Relaxed surfaces of TlSn2Br5 (I4/mcm)

Miller indices refer to the conventional cell with roughly a = 8.3 Å, c = 14.2 Å. A slab's termination, or an adsorbate's site, needn't be the most stable one. Unless it was free, the lattice is the bulk crystal's, which may come from another functional.

A (101) slab (40 Br, 16 Sn and 8 Tl atoms), relaxed in r2SCAN+rVV10:
64
Lattice="9.2267 0 0 -1.7763 14.8143 0 0 0 28.7326" pbc="T T F"
Br 0.075 0.07 7.104
Br 0.184 6.008 7.346
Br 3.926 13.279 7.318
Sn 0.459 2.608 8.312
Br 1.519 10.099 8.542
Sn 4.219 10.462 8.482
Br 7.012 2.665 8.601
Br 3.383 4.533 9.182
Br 7.095 11.775 9.242
Tl 0.884 13.357 9.178
Sn 5.746 14.179 9.164
Tl 6.427 5.943 9.253
Sn 1.651 6.62 9.476
Br 4.537 8.485 10.503
Br 0.836 1.112 10.596
Br 0.032 4.671 10.813
Br 3.729 11.991 10.765
Br 4.609 0.815 10.966
Br -0.911 8.222 10.974
Sn 1.965 9.913 11.921
Sn 7.329 2.404 12.108
Br 5.841 4.837 12.215
Br 0.327 12.229 12.197
Tl 2.795 3.314 12.495
Tl 6.481 10.668 12.511
Br 5.914 14.133 12.949
Br 2.202 6.724 12.962
Sn -0.543 6.451 13.098
Sn 3.146 14.067 13.224
Br -0.314 3.289 14.199
Br 3.37 10.684 14.187
Br 5.518 1.865 14.347
Br -0.017 9.289 14.385
Br 2.132 0.47 14.545
Br 5.815 7.865 14.534
Sn 0.579 11.901 15.508
Sn 6.045 4.703 15.634
Br 3.3 4.43 15.77
Br 7.038 11.835 15.783
Tl 8.247 0.486 16.221
Tl 2.706 7.84 16.237
Br -0.339 6.317 16.518
Br 3.398 13.739 16.536
Sn 7.399 8.75 16.624
Sn 3.536 1.241 16.812
Br 6.413 2.932 17.758
Br 0.893 10.339 17.767
Br 5.47 6.483 17.92
Br -0.004 13.977 17.968
Br 4.665 10.042 18.137
Br 0.965 2.669 18.229
Sn 3.85 4.534 19.257
Tl 8.302 5.211 19.48
Br 5.857 14.193 19.49
Br 2.119 6.621 19.551
Sn 7.205 11.79 19.569
Tl 2.841 12.611 19.555
Br 7.716 8.489 20.131
Br 3.982 1.055 20.19
Sn 1.282 0.692 20.251
Sn 5.042 8.546 20.421
Br 5.317 5.147 21.387
Br -0.2 12.689 21.415
Br 5.427 11.084 21.628

A (101) slab (20 Br, 8 Sn and 4 Tl atoms), relaxed in r2SCAN+rVV10 with the first 13 atoms held:
32
Lattice="8.2911 0 0 -4.1456 8.243 0 0 0 28.5819" pbc="T T F"
Sn 2.695 5.429 12.037
Br 1.33 3.025 12.218
Tl 4.146 0.994 12.575
Br -2.815 7.206 12.932
Sn -1.45 4.803 13.113
Br 1.33 6.459 14.216
Br 4.146 4.073 14.366
Br 6.961 1.687 14.517
Sn 1.45 3.344 15.62
Br 2.815 0.94 15.801
Tl 4.146 7.152 16.158
Br -1.33 5.121 16.515
Sn 5.596 2.718 16.696
Br 8.231 0.059 7.211
Br -1.145 5.792 7.345
Sn 1.652 7.495 8.422
Br 2.785 5.049 8.742
Tl 0.092 3.089 9.103
Sn -2.639 7.014 9.2
Br 2.941 1.092 9.353
Br 6.928 0.232 10.741
Br 0.016 6.093 10.937
Br 5.491 3.707 11.026
Br 2.801 4.384 17.863
Br -0.033 1.884 18.013
Br 1.289 7.871 18.518
Sn 2.789 1.35 19.067
Tl -0.081 5.044 19.5
Br -2.617 7.196 19.531
Sn 7.234 0.85 20.414
Br 5.595 3.001 20.38
Br 1.395 2.382 21.301

A (001) slab (20 Br, 8 Sn and 4 Tl atoms), relaxed in r2SCAN+rVV10:
32
Lattice="8.2911 0 0 0 8.2911 0 0 0 28.6494" pbc="T T F"
Tl 0 0 7.616
Br 5.54 1.316 8.754
Br 1.316 2.751 8.754
Br 6.975 5.54 8.754
Br 2.751 6.975 8.754
Br 4.146 4.146 10.707
Br 0 0 10.842
Sn 2.722 1.466 10.755
Sn 6.825 2.722 10.755
Sn 1.466 5.57 10.755
Sn 5.57 6.825 10.755
Br 5.469 1.347 12.743
Br 1.347 2.822 12.743
Br 6.944 5.469 12.743
Br 2.822 6.944 12.743
Tl 4.146 4.146 14.287
Tl 0 0 14.363
Br 2.799 1.324 15.907
Br 6.967 2.799 15.907
Br 1.324 5.493 15.907
Br 5.493 6.967 15.907
Br 4.146 4.146 17.807
Br 0 0 17.942
Sn 5.612 1.424 17.894
Sn 1.424 2.679 17.894
Sn 6.867 5.612 17.894
Sn 2.679 6.867 17.894
Br 2.83 1.394 19.895
Br 6.897 2.83 19.895
Br 1.394 5.462 19.895
Br 5.462 6.897 19.895
Tl 4.146 4.146 21.033

A (103) slab (60 Br, 24 Sn and 12 Tl atoms), relaxed in r2SCAN+rVV10 with the first 38 atoms held:
96
Lattice="14.9204 0 0 4.6073 15.9294 0 0 0 26.8284" pbc="T T F"
Br 13.179 1.888 11.321
Br 15.483 9.853 11.321
Tl 9.711 1.507 11.353
Br 6.981 3.681 11.386
Tl 12.014 9.472 11.353
Br 9.285 11.646 11.386
Sn 1.559 1.059 11.663
Sn 3.862 9.024 11.663
Br 13.093 6.229 12.06
Br 15.397 14.193 12.06
Br 16.019 3.998 12.384
Br 18.323 11.962 12.384
Br 4.024 1.767 12.708
Br 6.328 9.732 12.708
Sn 15.559 6.937 13.105
Sn 17.862 14.901 13.105
Br 10.137 4.314 13.382
Br 3.938 6.107 13.446
Tl 7.407 6.489 13.414
Br 12.44 12.279 13.382
Br 6.242 14.072 13.446
Tl 9.711 14.453 13.414
Sn 13.369 3.254 13.724
Sn 15.673 11.219 13.724
Br 7.747 0.69 14.12
Br 10.05 8.655 14.12
Br 11.412 1.015 14.445
Br 13.715 8.98 14.445
Br 15.076 1.34 14.769
Br 17.38 9.304 14.769
Sn 11.757 6.74 15.165
Sn 14.061 14.705 15.165
Br 6.268 3.887 15.443
Br 8.572 11.852 15.443
Tl 2.8 3.506 15.475
Br 14.99 5.68 15.507
Tl 5.103 11.47 15.475
Br 17.294 13.645 15.507
Br 4.937 0.039 7.038
Br 7.277 7.818 7.058
Tl 6.46 15.41 7.566
Br 5 4.183 7.948
Br 7.297 12.214 7.916
Br 7.954 2.083 8.147
Sn 10.659 6.666 8.09
Br 10.213 10.044 8.1
Sn 12.925 14.613 8.126
Br 13.095 7.559 8.627
Br 15.385 15.45 8.601
Sn 7.468 4.803 8.95
Sn 9.84 12.633 8.933
Br 11.015 4.205 9.128
Sn 5.415 1.518 9.245
Br 2.006 2.269 9.196
Sn 7.566 9.29 9.193
Br 13.274 12.139 9.165
Br 4.387 10.265 9.272
Tl 14.275 4.606 9.521
Tl 16.564 12.468 9.51
Br 4.294 14.558 9.933
Br 1.987 6.668 10.001
Br 7.962 14.927 10.349
Br 5.709 6.946 10.375
Br 9.476 7.326 10.506
Br 11.793 15.282 10.542
Sn 3.784 4.859 10.989
Sn 6.104 12.704 11.032
Sn 9.598 3.181 15.842
Sn 11.83 11.045 15.793
Br 3.794 0.338 16.287
Br 6.095 8.299 16.321
Br 9.088 5.97 16.454
Br 11.442 13.92 16.48
Br 12.085 3.739 16.834
Br 14.347 11.656 16.888
Tl 13.206 0.594 17.306
Tl 15.478 8.472 17.319
Br 9.726 0.034 17.635
Sn 6.447 1.218 17.585
Br 11.97 8.073 17.555
Sn 8.764 8.949 17.635
Br 3.141 6.464 17.699
Br 5.459 14.417 17.662
Sn 6.458 5.093 17.88
Sn 8.625 12.986 17.893
Br 0.869 2.419 18.223
Br 3.136 10.406 18.207
Sn 2.48 0.38 18.702
Br 4.606 3.051 18.689
Sn 4.743 8.368 18.736
Br 6.918 11 18.718
Br 8.222 3.255 18.879
Br 10.544 11.269 18.915
Tl 12.97 13.521 19.26
Br 8.223 7.552 19.771
Br 10.666 15.642 19.792

A (102) slab (40 Br, 16 Sn and 8 Tl atoms), relaxed in r2SCAN+rVV10 with the first 28 atoms held:
64
Lattice="8.2911 0 0 0 21.8636 0 0 0 24.396" pbc="T T F"
Br 5.476 8.628 10.207
Br 2.815 19.56 10.207
Br 1.33 3.43 10.519
Br 6.961 14.362 10.519
Br 0 0 10.847
Tl 4.146 5.466 10.847
Br 0 10.932 10.847
Tl 4.146 16.398 10.847
Br 1.33 7.502 11.175
Br 6.961 18.434 11.175
Br 5.476 2.304 11.487
Br 2.815 13.235 11.487
Sn 2.695 9.832 11.792
Sn 5.596 20.764 11.792
Sn 6.841 8.888 12.604
Sn 1.45 19.819 12.604
Br 6.961 5.484 12.909
Br 1.33 16.416 12.909
Br 2.815 0.286 13.221
Br 5.476 11.218 13.221
Tl 0 2.322 13.549
Br 4.146 7.788 13.549
Tl 0 13.254 13.549
Br 4.146 18.719 13.549
Br 2.815 4.358 13.877
Br 5.476 15.289 13.877
Br 1.33 10.091 14.189
Br 6.961 21.023 14.189
Br 1.37 0.575 7.395
Br 6.921 11.507 7.395
Sn 1.036 4.276 7.881
Br 2.567 6.425 7.905
Sn 7.255 15.208 7.881
Br 5.724 17.357 7.905
Br 4.183 3.025 8.073
Br 4.108 13.957 8.073
Tl 0.037 8.555 8.416
Tl 8.254 19.487 8.416
Br 2.847 10.55 8.472
Br 5.444 21.482 8.472
Br 7.066 5.503 8.708
Br 1.225 16.435 8.708
Sn 6.626 2.034 9.062
Sn 1.665 12.966 9.062
Sn 2.844 0.95 9.569
Sn 5.447 11.882 9.569
Sn 1.302 6.837 14.827
Sn 6.989 17.769 14.827
Sn 5.811 5.753 15.334
Sn 2.48 16.685 15.334
Br 5.371 2.284 15.688
Br 2.92 13.216 15.688
Br 6.993 8.169 15.924
Br 1.299 19.101 15.924
Tl 4.183 10.164 15.98
Tl 4.108 21.096 15.98
Br 8.254 4.763 16.323
Br 0.037 15.694 16.323
Br 1.579 1.362 16.491
Sn 3.11 3.512 16.515
Br 6.712 12.294 16.491
Sn 5.181 14.444 16.515
Br 2.776 7.213 17.001
Br 5.515 18.144 17.001

A (114) slab (40 Br, 16 Sn and 8 Tl atoms), relaxed in r2SCAN+rVV10 with the first 26 atoms held:
64
Lattice="11.7254 0 0 5.8627 13.7203 0 0 0 26.5776" pbc="T T F"
Sn 8.794 9.462 11.309
Br 4.813 5.173 11.591
Br 12.776 5.173 11.591
Tl 5.863 1.85 11.767
Tl 11.725 1.85 11.767
Br 5.863 8.71 11.767
Br 11.725 8.71 11.767
Br 6.913 12.247 11.942
Br 10.675 12.247 11.942
Sn 14.657 7.958 12.224
Br 8.794 3.566 12.568
Br 14.657 10.639 12.919
Sn 6.743 6.205 13.289
Sn 10.845 6.205 13.289
Br 2.931 1.771 13.659
Br 8.794 8.844 14.01
Sn 2.931 4.452 14.354
Br 6.913 0.163 14.636
Br 10.675 0.163 14.636
Br 5.863 3.7 14.811
Br 11.725 3.7 14.811
Tl 5.863 10.56 14.811
Tl 11.725 10.56 14.811
Br 4.813 7.236 14.986
Br 12.776 7.236 14.986
Sn 8.794 2.947 15.268
Br 14.702 11.578 7.474
Sn 1.653 2.708 7.637
Br 2.791 5.07 7.948
Sn 8.334 1.21 8.3
Br 6.778 10.037 8.46
Br 10.626 10.081 8.51
Br 5.941 13.571 8.53
Br 11.683 13.693 8.524
Br 11.053 3.492 8.695
Tl 11.806 6.819 8.949
Tl 5.809 6.715 8.98
Br 7.119 3.456 9.071
Br 14.707 8.468 9.489
Sn 16.275 11.216 9.631
Sn 8.304 12.641 9.648
Br 2.816 1.834 9.982
Sn 12.491 11.397 9.952
Br 8.795 6.799 10.518
Br 8.768 0.287 10.8
Br 8.82 12.122 15.777
Br 8.793 5.611 16.059
Sn 5.097 1.013 16.626
Br 14.772 10.576 16.596
Sn 1.313 1.193 16.947
Sn 15.147 13.489 16.93
Br 2.881 3.942 17.088
Br 10.469 8.953 17.507
Tl 5.783 5.591 17.629
Tl 11.779 5.694 17.597
Br 6.535 8.918 17.883
Br 5.784 12.559 18.048
Br 6.962 2.328 18.067
Br 10.81 2.373 18.118
Br 11.768 12.437 18.054
Sn 9.254 11.2 18.278
Br 14.797 7.34 18.63
Sn 4.21 9.702 18.941
Br 2.886 0.831 19.103

A (112) slab (30 Br, 12 Sn and 6 Tl atoms), relaxed in r2SCAN+rVV10 with the first 18 atoms held:
48
Lattice="9.2267 0 0 0 11.7254 0 0 0 27.9812" pbc="T T F"
Br 1.776 0 11.727
Br 1.776 5.863 11.727
Br 3.978 8.794 12.178
Sn 1.217 8.794 12.407
Br 7.607 6.913 12.728
Br 7.607 10.675 12.728
Br 2.643 2.931 13.8
Tl 4.527 0 13.991
Sn 9.14 0.88 13.991
Sn 9.14 4.982 13.991
Tl 4.527 5.863 13.991
Br 6.411 2.931 14.181
Br 1.448 6.913 15.253
Br 1.448 10.675 15.253
Sn 7.837 8.794 15.574
Br 5.077 8.794 15.803
Br 7.278 0 16.254
Br 7.278 5.863 16.254
Br 4.889 5.789 7.036
Br 5.434 0.198 7.1
Br 7.674 3.153 7.807
Br 1.931 1.19 8.219
Sn 5.101 3.14 8.205
Sn 3.771 11.102 9.037
Br 6.34 8.587 9.237
Sn 4.125 7.119 9.371
Tl 8.196 0.037 9.477
Tl 8.313 6.025 9.629
Br 0.82 8.869 9.677
Br 5.294 4.913 10.639
Br 5.156 1.143 10.679
Sn 2.228 2.829 11.107
Br 8.741 2.9 11.332
Br 0.313 2.9 16.649
Sn 6.826 2.829 16.874
Br 3.898 1.143 17.302
Br 3.76 4.913 17.342
Br 8.234 8.869 18.304
Tl 0.741 6.025 18.352
Tl 0.858 0.037 18.504
Sn 4.929 7.119 18.611
Br 2.715 8.587 18.744
Sn 5.283 11.102 18.944
Br 7.123 1.19 19.762
Sn 3.954 3.14 19.776
Br 1.38 3.153 20.174
Br 3.62 0.198 20.881
Br 4.165 5.789 20.945

A (213) slab (40 Br, 16 Sn and 8 Tl atoms), relaxed in r2SCAN+rVV10 with the first 21 atoms held:
64
Lattice="9.2267 0 0 3.7252 18.1614 0 0 0 26.5509" pbc="T T F"
Tl 6.476 11.92 11.083
Br 9.555 16.895 11.061
Br 9.227 5.678 11.814
Tl 6.476 17.597 12.545
Br 3.396 12.622 12.567
Sn 7.364 0.288 12.764
Br 5.83 6.445 13.046
Br 2.201 8.404 12.982
Br 0.867 2.322 13.091
Sn 8.667 8.347 13.203
Br 9.227 11.355 13.275
Sn 9.786 14.364 13.348
Br 4.635 2.227 13.46
Br 3.396 16.266 13.505
Br 7.026 14.307 13.569
Sn 7.364 4.261 13.787
Tl 2.751 5.113 14.006
Br 5.83 10.089 13.983
Br 9.227 17.033 14.737
Br 8.898 5.816 15.49
Tl 2.751 10.791 15.468
Br 3.024 8.232 7.205
Br 9.413 1.844 7.256
Br 11.982 15.886 7.571
Sn 4.995 9.818 8.016
Sn 5.348 17.879 8.006
Br 9.505 5.583 8.177
Tl 6.537 0.535 8.455
Br 3.569 12.042 8.558
Br 3.322 1.267 9.477
Sn 1.794 7.169 9.752
Tl 6.512 6.148 9.898
Br 5.906 15.079 9.854
Br 9.518 13.188 10.084
Sn 3.207 15.097 10.117
Sn 0.736 3.173 10.348
Br 3.785 18.038 10.337
Br 3.372 5.012 10.373
Br 7.087 2.952 10.512
Br 4.657 8.99 10.496
Br 8.337 9.048 10.463
Sn 11.009 11.089 10.959
Br 7.69 1.589 15.939
Sn 7.249 11.573 15.899
Br 5.879 17.914 15.907
Br 10.117 13.684 15.994
Sn 4.748 1.456 16.245
Br 5.476 4.569 16.156
Br 8.928 9.451 16.391
Br 4.616 13.601 16.382
Sn 5.976 7.75 16.465
Br 3.241 7.454 16.567
Tl 11.955 16.556 16.72
Sn 7.281 15.738 16.914
Br 2.199 3.309 16.979
Br 5.458 10.241 17.715
Tl 8.163 3.951 18.074
Br 8.958 17.269 18.371
Sn 3.9 4.889 18.487
Br 7.641 13.059 18.862
Br 6.414 6.734 18.967
Sn 5.011 13.28 19.034
Br 5.347 15.986 19.113
Br 5.308 2.734 19.291

A (110) slab (20 Br, 8 Sn and 4 Tl atoms), relaxed in r2SCAN+rVV10 with the first 12 atoms held:
32
Lattice="9.2267 0 0 -1.7763 9.0541 0 0 0 26.1254" pbc="T T F"
Sn 5.588 6.791 11.012
Br 3.396 1.001 11.182
Br 0.329 3.526 11.182
Br 7.026 0.451 13.063
Sn 0.559 0.68 13.063
Sn 3.166 3.847 13.063
Br 5.926 4.076 13.063
Br 2.859 6.6 13.063
Br -0.91 6.981 13.063
Br 3.396 1.001 14.944
Br 0.329 3.526 14.944
Sn 5.588 6.791 15.114
Br 4.536 2.403 7.296
Br 1.484 4.914 7.296
Sn 4.177 5.077 7.401
Br 7.038 5.439 9.109
Br 3.982 7.954 9.109
Sn 1.851 2.249 9.285
Br 3.682 4.475 10.13
Br 7.447 9.051 10.147
Tl 6.42 2.147 10.176
Tl 0.871 6.713 10.176
Tl 6.532 2.38 15.949
Tl 1.078 6.868 15.949
Br 0.043 0.052 15.996
Br 3.728 4.531 15.979
Sn 1.874 2.278 16.84
Br 7.194 5.627 17.017
Br 4.137 8.142 17.017
Sn 6.998 8.504 18.724
Br 8.416 2.124 18.829
Br 0.465 8.667 18.829

A (100) slab (30 Br, 12 Sn and 6 Tl atoms), relaxed in r2SCAN+rVV10 with the first 16 atoms held:
48
Lattice="8.2911 0 0 0 14.2494 0 0 0 25.5065" pbc="T T F"
Br 2.815 1.986 11.346
Br 5.476 5.138 11.346
Br 5.476 9.111 11.346
Br 2.815 12.263 11.346
Sn 5.596 0 11.466
Sn 2.695 7.125 11.466
Sn 1.45 0 12.711
Sn 6.841 7.125 12.711
Br 6.961 1.986 12.831
Br 1.33 5.138 12.831
Br 1.33 9.111 12.831
Br 6.961 12.263 12.831
Br 4.146 0 14.161
Tl 4.146 3.562 14.161
Br 4.146 7.125 14.161
Tl 4.146 10.687 14.161
Br 1.313 1.923 7.213
Br 6.979 5.201 7.213
Br 6.979 9.048 7.213
Br 1.313 12.326 7.213
Sn 7.04 0 7.404
Sn 1.252 7.125 7.404
Sn 2.637 0 8.615
Br 5.498 1.92 8.601
Br 2.793 5.205 8.601
Sn 5.655 7.125 8.615
Br 2.793 9.044 8.601
Br 5.498 12.33 8.601
Tl 0 3.562 9.891
Tl 0 10.687 9.891
Br 8.286 0 10.01
Br 0.005 7.125 10.01
Br 1.329 2.004 15.445
Br 6.962 5.121 15.445
Br 6.962 9.129 15.445
Br 1.329 12.245 15.445
Sn 6.787 0 15.871
Sn 1.504 7.125 15.871
Sn 2.592 0 16.827
Sn 5.699 7.125 16.827
Br 5.425 2.019 17.1
Br 2.866 5.106 17.1
Br 2.866 9.144 17.1
Br 5.425 12.23 17.1
Tl 0 3.562 17.892
Tl 0 10.687 17.892
Br 0.16 0 18.354
Br 8.131 7.125 18.354

A (211) slab (60 Br, 24 Sn and 12 Tl atoms), relaxed in r2SCAN+rVV10 with the first 38 atoms held:
96
Lattice="14.9204 0 0 2.4104 18.2954 0 0 0 25.1652" pbc="T T F"
Sn 6.565 4.771 10.699
Sn 7.77 13.919 10.699
Br 9.215 6.301 10.788
Br 10.42 15.448 10.788
Sn 11.864 7.83 10.877
Sn 13.069 16.978 10.877
Sn 2.764 2.829 11.416
Sn 3.969 11.977 11.416
Br 3.332 5.539 11.507
Br 4.537 14.686 11.507
Tl 10.916 3.302 11.686
Tl 12.121 12.45 11.686
Br 14.385 3.496 12.015
Br 15.59 12.644 12.015
Br 8.952 0.455 12.149
Br 10.157 9.602 12.149
Br 5.229 2.194 12.507
Br 6.435 11.342 12.507
Br 12.617 0.304 12.583
Br 13.822 9.451 12.583
Br 6.289 7.56 12.658
Br 7.494 16.708 12.658
Br 1.361 0.152 13.016
Br 2.566 9.3 13.016
Br 12.054 6.258 13.15
Br 13.259 15.406 13.15
Tl 15.523 6.453 13.48
Tl 16.728 15.6 13.48
Br 8.186 4.216 13.659
Sn 8.755 6.926 13.749
Br 9.391 13.364 13.659
Sn 9.96 16.073 13.749
Sn 14.575 1.924 14.288
Sn 15.78 11.072 14.288
Br 2.304 3.454 14.377
Br 3.509 12.602 14.377
Sn 4.953 4.984 14.466
Sn 6.158 14.131 14.466
Br 0.086 0 7.12
Sn 2.374 1.45 7.387
Sn 3.889 10.876 7.385
Br 11.298 17.51 7.912
Sn 9.68 5.73 8.012
Br 10.123 8.386 7.978
Sn 10.855 14.889 8.006
Br 1.999 12.416 8.348
Tl 2.967 5.967 8.449
Br 0.901 3.358 8.53
Br 6.361 6.44 8.514
Tl 3.954 15.497 8.466
Br 7.515 15.505 8.51
Br 5.722 12.227 8.826
Br 12.099 5.152 8.937
Br 13.27 14.25 8.91
Br 4.6 3.171 9.046
Br 11.825 1.224 9.112
Br 13.132 10.383 9.112
Br 8.307 3.069 9.445
Br 3.819 9.116 9.373
Br 9.444 12.154 9.466
Br 2.826 0.006 9.617
Tl 6.438 0.248 10
Sn 14.252 0.633 10.007
Br 15.141 7.168 9.967
Tl 7.65 9.32 9.977
Br 16.249 16.197 10.084
Sn 15.486 9.86 10.228
Sn 12.158 9.043 14.938
Br 11.395 2.705 15.082
Tl 3.875 0.359 15.166
Tl 5.074 9.582 15.188
Br 12.503 11.734 15.198
Sn 13.392 18.269 15.159
Br 7.487 0.601 15.549
Br 3.28 6.749 15.699
Br 4.416 15.833 15.72
Br 8.904 9.786 15.792
Br 14.512 8.519 16.053
Br 8.123 15.732 16.119
Br 15.819 17.678 16.054
Br 15.545 13.751 16.228
Br 14.374 4.652 16.256
Br 7.002 6.676 16.339
Br 11.822 15.544 16.636
Br 5.208 3.397 16.656
Tl 8.77 3.405 16.699
Br 6.362 12.462 16.652
Tl 9.756 12.936 16.717
Br 10.725 6.487 16.818
Sn 1.869 4.013 17.159
Br 2.601 10.516 17.188
Sn 3.044 13.172 17.153
Br 1.425 1.393 17.253
Sn 8.834 8.026 17.78
Sn 10.349 17.452 17.778
Br 10.227 0.607 18.046

A (111) slab (40 Br, 16 Sn and 8 Tl atoms), relaxed in r2SCAN+rVV10 with the first 26 atoms held:
64
Lattice="11.7254 0 0 -5.8627 15.4083 0 0 0 25.0737" pbc="T T F"
Br -2.931 10.257 10.654
Sn 8.794 0.335 10.824
Br 1.05 5.867 10.882
Br 4.813 5.867 10.882
Br 2.931 2.237 11.423
Br 0 0 11.638
Br 5.863 0 11.638
Sn -0.88 7.704 11.638
Sn 6.743 7.704 11.638
Br 2.931 13.172 11.853
Br 1.05 9.541 12.394
Br 4.813 9.541 12.394
Sn -2.931 15.073 12.452
Br 8.794 5.151 12.622
Tl 0 3.294 12.993
Tl 5.863 3.294 12.993
Br 8.794 1.437 13.365
Sn 2.931 6.924 13.535
Br -1.05 12.456 13.593
Br 6.913 12.456 13.593
Br -2.931 8.825 14.133
Br 0 6.589 14.349
Br 5.863 6.589 14.349
Sn 0.88 14.293 14.349
Sn 4.982 14.293 14.349
Br 2.931 4.352 14.564
Br 2.943 7.391 7.108
Br 2.97 3.432 7.752
Tl 0.523 5.324 7.828
Tl 5.386 5.342 7.816
Br 4.869 14.638 8.192
Br 0.991 14.653 8.186
Sn -2.863 9.03 8.282
Br 2.947 11.145 8.555
Br -0.09 8.815 8.889
Br 5.92 8.816 8.918
Sn 0.863 0.987 9.046
Sn 4.982 1.01 9.049
Br 8.791 6.507 9.143
Sn 3.028 8.645 9.495
Br -0.991 2.882 9.581
Br 6.85 2.887 9.591
Br -2.934 13.903 9.89
Tl 0.26 12.114 10.158
Tl 5.674 12.118 10.236
Br 1.042 0.713 14.974
Br 4.795 0.733 14.955
Sn 8.788 6.093 15.285
Br 2.875 11.726 15.29
Tl -0.123 9.829 15.641
Tl 6.022 9.924 15.595
Sn -2.668 13.236 15.911
Br 2.931 8.006 16.102
Br -1.102 3.731 16.251
Br 6.958 3.733 16.257
Br 8.744 0.024 16.703
Sn 0.766 5.545 16.885
Sn 5.102 5.568 16.89
Br -0.071 13.225 17.016
Br -2.919 10.896 17.123
Br 5.759 13.16 17.073
Sn 3.08 12.983 17.661
Br -1 7.318 17.778
Br 6.875 7.333 17.767

A (301) slab (40 Br, 16 Sn and 8 Tl atoms), relaxed in r2SCAN+rVV10 with the first 26 atoms held:
64
Lattice="8.2911 0 0 -4.1456 21.7724 0 0 0 26.3599" pbc="T T F"
Br 1.33 8.408 11.02
Tl 4.146 2.708 11.27
Br -2.815 18.78 11.519
Br -1.33 11.503 11.621
Br 4.146 6.205 11.948
Sn 1.45 13.476 11.881
Sn 2.695 20.707 12.015
Br 1.33 0.907 12.276
Br -1.33 15.403 12.377
Tl 4.146 9.702 12.626
Br 6.961 4.002 12.876
Br 1.33 18.497 12.977
Sn -1.45 20.47 13.237
Br 4.146 13.199 13.305
Sn 1.45 5.929 13.372
Br -1.33 7.902 13.632
Br 5.476 0.625 13.734
Tl 4.146 16.697 13.983
Br 1.33 10.996 14.232
Br 2.815 3.719 14.334
Sn 5.596 5.692 14.594
Sn -1.45 12.923 14.728
Br 4.146 20.194 14.661
Br 1.33 14.896 14.989
Br 2.815 7.619 15.09
Tl 0 1.918 15.339
Tl -0.076 3.623 7.626
Br -1.338 19.489 7.588
Br 0.148 6.988 7.821
Sn 1.01 21.174 7.924
Br 2.594 1.544 8.145
Br 5.436 4.735 8.729
Br 2.703 19.221 8.69
Tl 0.044 10.674 8.938
Br -0.209 13.999 9.173
Sn 2.63 6.725 9.342
Br 7.046 1.241 9.366
Br 5.389 8.733 9.401
Sn -2.812 21.202 9.36
Br 2.777 11.759 10.142
Tl 0.138 17.21 10.084
Sn 6.826 6.61 10.233
Br 1.349 4.458 10.299
Br 0.061 21.051 10.541
Sn 5.613 13.721 10.709
Br 2.804 15.695 10.906
Br -1.329 18.119 15.537
Br 5.428 10.689 15.599
Br 0.002 5.452 16.005
Sn 2.46 12.713 16.086
Sn 1.595 19.917 16.119
Br 2.781 0.069 16.286
Br 5.473 14.668 16.276
Tl -0.256 9.109 16.548
Br 5.562 3.265 17.023
Br 2.921 17.786 17.08
Sn -2.817 19.702 17.201
Br 0.014 12.357 17.335
Sn 2.664 5.248 17.381
Br 5.517 7.054 17.789
Br 2.943 21.548 17.803
Br 1.318 3.042 18.347
Sn 7.1 4.924 18.557
Br 1.378 6.864 19.086

A (310) slab (40 Br, 16 Sn and 8 Tl atoms), relaxed in r2SCAN+rVV10 with the first 32 atoms held:
64
Lattice="14.2494 0 0 -7.1247 13.1094 0 0 0 26.4622" pbc="T T F"
Sn 0 4.85 11.397
Br 5.138 0.372 11.45
Br 9.111 0.372 11.45
Sn 0 0.524 11.526
Br 5.138 4.774 11.549
Br 9.111 4.774 11.549
Tl -3.562 7.866 11.92
Br 0 7.866 11.92
Tl 3.562 7.866 11.92
Br 7.125 7.866 11.92
Sn 7.125 2.098 12.314
Br -5.138 10.957 12.292
Br 5.138 10.957 12.292
Br 1.986 2.25 12.39
Br 12.263 2.25 12.39
Sn 0 10.881 12.444
Sn 7.125 10.094 14.018
Br -1.986 5.615 14.072
Br 1.986 5.615 14.072
Sn 7.125 5.767 14.148
Br -1.986 10.018 14.17
Br 1.986 10.018 14.17
Br 0 0 14.542
Tl 3.562 0 14.542
Br 7.125 0 14.542
Tl 10.687 0 14.542
Br 5.138 3.092 14.914
Br 9.111 3.092 14.914
Sn 0 7.342 14.936
Br 5.138 7.494 15.012
Br 9.111 7.494 15.012
Sn 0 3.016 15.066
Sn 0 0.489 7.41
Br 5.153 8.051 8.792
Br 9.096 8.051 8.792
Br -5.152 12.543 8.787
Br 5.152 12.543 8.787
Sn 0 8.442 9.101
Br 0 2.564 9.166
Br 7.125 2.687 9.243
Tl 3.662 2.541 9.659
Tl 10.587 2.541 9.659
Br -1.982 5.675 9.734
Br 1.982 5.675 9.734
Sn 7.125 9.622 9.696
Sn 7.125 5.468 9.767
Br -1.944 10.098 9.818
Br 1.944 10.098 9.818
Br -5.181 10.877 16.645
Br 5.181 10.877 16.645
Br 1.982 2.191 16.728
Br 12.268 2.191 16.728
Sn 7.125 2.398 16.696
Tl 3.662 5.325 16.803
Tl 10.587 5.325 16.803
Sn 0 11.353 16.766
Br 7.125 5.179 17.219
Br 0 5.301 17.296
Sn 7.125 12.533 17.361
Br -1.973 8.432 17.676
Br 1.973 8.432 17.676
Br -1.971 12.925 17.67
Br 1.971 12.925 17.67
Sn 0 7.376 19.052
